Relaxed crystal structures

Mn4BBi2 (I4/mcm), relaxed in r2SCAN:
{"group": "I4/mcm", "cell": {"a": 10.159, "c": 4.741}, "sites": [["Mn", "16k", 0.0733, 0.1744, 0], ["Bi", "8h", 0.1428, 0.6428, 0], ["B", "4a", 0, 0, 0.25]]}

Mn6Sn2B (P-62m), relaxed in r2SCAN:
{"group": "P-62m", "cell": {"a": 6.917, "c": 3.233}, "sites": [["Mn", "3f", 0.2204, 0, 0], ["Mn", "3g", 0.6388, 0, 0.5], ["Sn", "2c", "1/3", "2/3", 0], ["B", "1b", 0, 0, 0.5]]}

NaMn4B4 (P42/n), relaxed in r2SCAN:
{"group": "P4_2/n", "origin": 2, "cell": {"a": 7.068, "c": 3.994}, "sites": [["Na", "2b", 0.25, 0.25, 0.75], ["Mn", "8g", 0.6205, 0.1269, 0.1297], ["B", "8g", 0.5725, 0.0638, 0.6338]]}

Mn4BBi2 (I4/m), relaxed in r2SCAN:
{"group": "I4/m", "cell": {"a": 10.297, "c": 4.693}, "sites": [["Mn", "8h", 0.0723, 0.1682, 0], ["Mn", "8h", 0.5765, 0.3199, 0], ["Bi", "8h", 0.1428, 0.6454, 0], ["B", "4e", 0, 0, 0.3004]]}
